Relaxed structures from a DFT study of Os-Si divacancy in OsSi (Pm-3m)

They can include metastable forms and reference structures, such as a clean host or a free molecule. Learned potentials proposed many of the starting structures, and made any amorphous part.

A periodic cell (53 Os and 53 Si atoms), relaxed in r2SCAN:
106
Lattice="8.8077 8.8077 0 8.8077 0 8.8077 8.8077 0 -8.8077" pbc="T T T"
Si 13.196 4.39 -7.354
Si 16.214 7.407 -7.398
Os 14.69 5.883 -5.881
Os 11.769 2.962 -5.846
Os 17.554 8.747 -5.81
Si 10.271 1.464 -4.508
Si 7.325 1.48 -4.426
Si 13.196 1.455 -4.42
Si 10.262 4.389 -4.42
Si 13.197 4.39 -4.418
Si 16.162 4.399 -4.41
Si 16.144 7.337 -4.415
Si 19.095 7.326 -4.427
Si 13.207 7.355 -4.41
Os 8.811 0.004 -2.897
Os 11.735 0.015 -2.943
Os 5.888 2.929 -2.92
Os 8.822 2.928 -2.943
Os 11.745 2.938 -2.926
Os 14.69 2.928 -2.926
Os 11.735 5.883 -2.926
Os 14.676 5.869 -2.94
Os 17.612 5.873 -2.935
Os 20.544 5.889 -2.92
Os 14.68 8.805 -2.935
Si 4.382 1.48 -1.483
Si 7.34 1.472 -1.469
Si 10.278 1.471 -1.479
Si 13.217 1.478 -1.477
Si 7.33 4.414 -1.478
Si 10.285 4.41 -1.476
Si 13.206 4.399 -1.454
Si 16.144 4.394 -1.472
Si 19.095 4.383 -1.483
Si 13.201 7.337 -1.472
Si 16.148 7.341 -1.468
Si 19.086 7.34 -1.469
Si 22.029 7.331 -1.478
Si 16.215 1.41 -1.401
Si 10.217 7.408 -1.401
Os 17.555 2.999 -0.062
Os 11.806 8.748 -0.062
Os 5.911 0.005 0.004
Os 8.843 0.036 0.035
Os 14.74 0.013 0.012
Os 5.866 2.928 0.014
Os 11.716 2.909 0.002
Os 14.642 2.939 0.012
Os 8.794 2.975 -0.015
Os 11.746 5.835 0.013
Os 8.82 5.933 0.012
Os 14.68 5.874 -0.004
Os 17.619 5.912 0.004
Os 20.543 5.866 0.014
Os 20.59 8.795 -0.015
Si 16.433 1.31 1.308
Si 10.116 7.628 1.307
Si 4.3 1.465 1.463
Si 7.329 1.471 1.47
Si 10.28 1.473 1.471
Si 13.232 1.479 1.478
Si 19.079 4.3 1.463
Si 7.332 4.41 1.476
Si 10.286 4.425 1.478
Si 13.207 4.4 1.46
Si 16.133 4.382 1.479
Si 13.189 7.326 1.479
Si 16.147 7.34 1.471
Si 19.086 7.329 1.47
Si 22.024 7.332 1.476
Os 5.865 0.016 2.927
Os 11.716 0.002 2.908
Os 14.642 0.014 2.938
Os 5.881 2.939 2.937
Os 8.809 2.909 2.908
Os 11.727 2.92 2.92
Os 17.575 2.941 2.939
Os 8.821 5.835 2.938
Os 14.696 5.889 2.928
Os 17.631 5.866 2.927
Os 20.553 5.882 2.937
Os 11.748 8.768 2.939
Os 14.65 2.952 2.951
Os 11.76 5.843 2.951
Os 17.602 8.794 2.973
Si 7.332 1.478 4.408
Si 10.286 1.479 4.423
Si 13.207 1.461 4.399
Si 10.268 4.4 4.399
Si 13.206 4.399 4.398
Si 16.17 4.381 4.38
Si 16.137 7.33 4.413
Si 19.092 7.332 4.408
Si 13.188 7.363 4.38
Os 11.745 0.013 5.834
Os 8.821 2.939 5.834
Os 11.759 2.952 5.844
Os 5.869 -0.001 5.869
Os 8.819 0.012 5.931
Os 14.68 5.873 5.872
Os 17.614 5.869 5.868
Si 13.188 4.381 7.362
Si 16.22 7.413 7.411
Si 10.12 1.313 7.62
Os 11.748 2.941 8.768
Os 14.677 5.87 8.806

A periodic cell (53 Os and 53 Si atoms), relaxed in r2SCAN:
106
Lattice="8.8077 8.8077 0 8.8077 0 8.8077 8.8077 0 -8.8077" pbc="T T T"
Si 13.196 4.4 -7.34
Si 16.151 7.355 -7.34
Os 14.676 5.875 -5.87
Os 11.769 2.959 -5.842
Os 17.592 8.782 -5.842
Si 10.272 1.472 -4.507
Si 7.337 1.477 -4.42
Si 13.208 1.47 -4.412
Si 10.266 4.407 -4.42
Si 13.199 4.392 -4.432
Si 16.144 4.407 -4.399
Si 19.081 7.343 -4.412
Si 16.159 7.352 -4.432
Si 13.142 7.41 -4.332
Os 5.851 0.002 -2.937
Os 8.804 0.005 -2.924
Os 11.736 0.007 -2.917
Os 5.875 2.941 -2.934
Os 8.817 2.927 -2.929
Os 11.739 2.939 -2.924
Os 14.677 2.935 -2.934
Os 8.803 5.869 -2.934
Os 11.741 5.893 -2.937
Os 14.681 5.87 -2.938
Os 17.616 5.874 -2.935
Si 4.308 1.388 -1.553
Si 10.355 7.435 -1.553
Si 7.331 1.477 -1.458
Si 10.272 1.472 -1.472
Si 13.211 1.472 -1.464
Si 16.153 1.476 -1.457
Si 7.34 4.404 -1.478
Si 10.267 4.412 -1.459
Si 13.221 4.415 -1.459
Si 16.166 4.386 -1.459
Si 19.076 4.398 -1.457
Si 16.137 7.331 -1.459
Si 19.079 7.34 -1.464
Si 22.02 7.338 -1.466
Si 13.109 7.442 -1.546
Os 11.761 8.79 -0.054
Os 5.878 0.003 0.007
Os 8.81 0.004 0.001
Os 11.734 0.009 0.021
Os 14.659 0.004 -0.001
Os 5.881 2.926 0.004
Os 8.816 2.928 -0.002
Os 11.741 2.932 0.001
Os 14.668 2.929 0.007
Os 17.591 2.961 -0.04
Os 8.818 5.863 0.004
Os 11.741 5.865 0.007
Os 14.678 5.874 -0.004
Os 17.623 5.884 0.006
Os 20.547 5.891 -0.001
Si 4.317 1.479 1.458
Si 7.333 1.46 1.467
Si 10.266 1.477 1.478
Si 13.225 1.477 1.477
Si 16.248 1.461 1.465
Si 19.09 4.303 1.465
Si 7.342 4.401 1.466
Si 10.284 4.411 1.467
Si 13.2 4.403 1.468
Si 16.149 4.403 1.47
Si 13.211 7.34 1.455
Si 19.074 7.326 1.477
Si 22.026 7.333 1.475
Si 10.264 7.427 1.458
Si 16.148 7.351 1.468
Os 5.885 0.004 2.932
Os 8.813 0.009 2.928
Os 14.675 0.005 2.924
Os 5.877 2.928 2.933
Os 8.81 2.932 2.929
Os 11.734 2.931 2.928
Os 14.66 2.926 2.939
Os 8.815 5.866 2.933
Os 11.739 5.86 2.932
Os 14.677 5.874 2.937
Os 17.625 5.891 2.938
Os 20.546 5.878 2.924
Os 11.743 0.001 2.966
Os 17.585 2.966 2.96
Os 11.779 8.772 2.966
Si 7.349 1.479 4.39
Si 10.265 4.394 4.39
Si 13.219 4.396 4.396
Si 16.164 4.387 4.392
Si 16.156 7.332 4.396
Si 13.198 7.353 4.385
Si 10.368 1.376 4.505
Si 13.127 1.386 4.486
Si 19.165 7.425 4.486
Os 8.81 2.934 5.85
Os 5.876 0.003 5.869
Os 8.833 0.006 5.861
Os 11.738 2.911 5.861
Os 11.741 5.867 5.869
Os 14.675 5.877 5.872
Si 10.309 1.435 7.386
Si 13.204 4.381 7.366
Si 16.17 7.347 7.366
Os 11.774 2.973 8.776
Os 14.679 5.873 8.806
Os 17.578 8.778 8.777

A periodic cell (53 Os and 53 Si atoms), relaxed in r2SCAN:
106
Lattice="8.8077 8.8077 0 8.8077 0 8.8077 8.8077 0 -8.8077" pbc="T T T"
Os 10.275 1.029 -7.78
Si 16.194 7.349 -7.352
Si 13.233 4.372 -7.348
Os 11.762 2.915 -5.895
Os 14.685 5.891 -5.893
Os 14.722 2.968 -5.842
Os 17.6 8.784 -5.748
Os 20.565 8.786 -5.748
Si 7.317 1.461 -4.438
Si 10.275 1.488 -4.434
Si 13.233 1.462 -4.437
Si 10.275 4.364 -4.445
Si 13.193 4.368 -4.442
Si 16.151 4.392 -4.418
Si 13.231 7.34 -4.416
Si 16.131 7.333 -4.401
Si 19.083 7.31 -4.393
Os 11.743 5.849 -2.96
Os 5.865 2.916 -2.918
Os 8.805 2.917 -2.949
Os 11.745 2.917 -2.948
Os 14.685 2.916 -2.918
Os 14.672 5.865 -2.945
Os 17.616 5.866 -2.944
Os 11.74 8.791 -2.911
Os 14.67 8.801 -2.908
Os 17.606 8.796 -2.881
Os 20.559 8.796 -2.882
Os 23.495 8.801 -2.908
Si 4.356 1.457 -1.461
Si 7.323 1.473 -1.464
Si 10.275 1.464 -1.472
Si 13.227 1.473 -1.464
Si 16.194 1.458 -1.461
Si 7.319 4.393 -1.469
Si 10.275 4.395 -1.496
Si 13.231 4.393 -1.469
Si 16.131 4.408 -1.476
Si 19.083 4.416 -1.5
Si 10.275 7.321 -1.488
Si 16.131 7.337 -1.473
Si 19.083 7.348 -1.462
Si 22.034 7.337 -1.472
Si 13.126 7.405 -1.404
Os 5.766 0.039 0.037
Os 8.778 0.033 0.031
Os 11.772 0.033 0.031
Os 14.785 0.039 0.037
Os 8.816 2.949 -0.015
Os 11.734 2.948 -0.014
Os 5.899 2.969 0.004
Os 14.651 2.97 0.003
Os 17.6 3.061 -0.025
Os 20.565 3.061 -0.024
Os 8.809 5.899 -0.018
Os 11.741 5.899 -0.018
Os 14.67 5.901 -0.008
Os 17.606 5.928 -0.013
Os 20.559 5.928 -0.013
Os 23.496 5.902 -0.008
Si 3.925 1.167 1.165
Si 16.628 1.165 1.164
Si 10.274 7.485 1.255
Si 7.282 1.485 1.483
Si 10.275 1.473 1.471
Si 13.268 1.485 1.483
Si 7.34 4.407 1.459
Si 10.275 4.412 1.475
Si 13.21 4.407 1.459
Si 16.124 4.372 1.46
Si 19.082 4.375 1.486
Si 13.164 7.349 1.456
Si 16.131 7.346 1.472
Si 19.083 7.337 1.462
Si 22.035 7.346 1.472
Os 8.821 2.917 2.915
Os 11.728 2.918 2.916
Os 17.594 2.913 2.911
Os 8.818 5.862 2.923
Os 11.731 5.863 2.922
Os 14.673 5.891 2.914
Os 17.613 5.86 2.916
Os 20.552 5.861 2.915
Os 17.624 8.795 2.947
Os 20.541 8.796 2.947
Os 5.899 0.005 2.968
Os 14.651 0.005 2.968
Os 14.635 2.968 2.966
Si 7.34 1.461 4.405
Si 10.275 1.477 4.41
Si 13.21 1.461 4.406
Si 10.275 4.396 4.395
Si 13.207 4.392 4.39
Si 16.165 4.367 4.366
Si 13.226 7.333 4.406
Si 16.126 7.34 4.391
Si 19.083 7.313 4.393
Os 17.614 5.85 5.848
Os 8.819 2.925 5.86
Os 11.731 2.924 5.862
Os 11.742 5.865 5.864
Os 14.685 5.865 5.863
Os 17.617 8.792 5.897
Si 13.226 4.408 7.332
Si 16.232 7.405 7.403
Si 10.274 1.256 7.483

A periodic cell (53 Os and 53 Si atoms), relaxed in r2SCAN:
106
Lattice="8.8077 8.8077 0 8.8077 0 8.8077 8.8077 0 -8.8077" pbc="T T T"
Os 10.275 0.855 -7.954
Si 16.176 7.35 -7.364
Si 13.236 4.374 -7.341
Os 11.778 2.935 -5.874
Os 14.692 5.889 -5.882
Os 14.723 2.965 -5.844
Os 17.6 8.79 -5.776
Os 20.566 8.791 -5.776
Si 10.275 1.495 -4.457
Si 7.314 1.468 -4.435
Si 13.236 1.468 -4.435
Si 10.275 4.365 -4.444
Si 13.18 4.383 -4.426
Si 16.122 4.392 -4.417
Si 13.222 7.339 -4.411
Si 16.134 7.342 -4.404
Si 19.083 7.318 -4.375
Os 11.774 5.807 -3.002
Os 17.616 5.85 -2.959
Os 5.864 0 -2.911
Os 14.686 0 -2.911
Os 5.859 2.927 -2.92
Os 8.808 2.889 -2.935
Os 11.743 2.889 -2.934
Os 14.692 2.927 -2.92
Os 14.687 5.877 -2.932
Os 11.734 8.771 -2.899
Os 17.606 8.78 -2.896
Os 20.559 8.78 -2.897
Si 4.374 1.445 -1.46
Si 16.176 1.445 -1.459
Si 7.326 1.473 -1.463
Si 10.275 1.467 -1.476
Si 13.224 1.473 -1.463
Si 7.328 4.398 -1.47
Si 13.222 4.398 -1.47
Si 16.134 4.405 -1.467
Si 19.083 4.434 -1.491
Si 10.275 4.456 -1.514
Si 16.131 7.335 -1.474
Si 19.083 7.345 -1.464
Si 22.034 7.335 -1.474
Si 13.101 7.391 -1.418
Si 10.276 7.929 -0.88
Os 5.78 0.033 0.032
Os 8.784 0.026 0.025
Os 11.766 0.026 0.024
Os 14.77 0.033 0.032
Os 5.899 2.966 0.002
Os 8.817 2.951 -0.007
Os 11.733 2.95 -0.006
Os 14.651 2.967 0.002
Os 17.601 3.033 -0.019
Os 20.566 3.033 -0.018
Os 8.815 5.91 -0.038
Os 11.734 5.91 -0.038
Os 14.671 5.898 -0.001
Os 17.606 5.913 -0.029
Os 20.559 5.912 -0.029
Os 23.494 5.898 -0.001
Si 3.928 1.169 1.168
Si 16.623 1.17 1.168
Si 7.348 4.417 1.449
Si 13.201 4.417 1.449
Si 13.182 7.349 1.444
Si 7.287 1.488 1.487
Si 10.275 1.474 1.473
Si 13.263 1.488 1.487
Si 10.275 4.397 1.461
Si 16.122 4.374 1.467
Si 19.083 4.353 1.494
Si 10.274 7.333 1.493
Si 16.134 7.346 1.472
Si 19.083 7.333 1.466
Si 22.031 7.346 1.472
Os 8.82 2.93 2.929
Os 11.729 2.931 2.93
Os 17.579 2.933 2.932
Os 8.821 5.87 2.915
Os 11.73 5.87 2.914
Os 14.666 5.889 2.925
Os 17.616 5.874 2.888
Os 20.551 5.875 2.887
Os 17.625 8.802 2.95
Os 20.541 8.803 2.949
Os 5.899 0.003 2.965
Os 14.651 0.003 2.965
Os 14.633 2.965 2.964
Si 7.348 1.45 4.416
Si 13.201 1.45 4.416
Si 10.275 1.462 4.395
Si 10.275 4.394 4.393
Si 13.236 4.392 4.391
Si 16.177 4.383 4.382
Si 13.224 7.342 4.403
Si 16.136 7.339 4.397
Si 19.083 7.295 4.455
Os 11.741 5.849 5.848
Os 17.583 5.807 5.806
Os 8.821 2.916 5.868
Os 11.73 2.916 5.869
Os 14.67 5.877 5.875
Os 17.623 8.771 5.909
Si 10.275 1.495 7.332
Si 13.224 4.405 7.341
Si 16.256 7.391 7.39
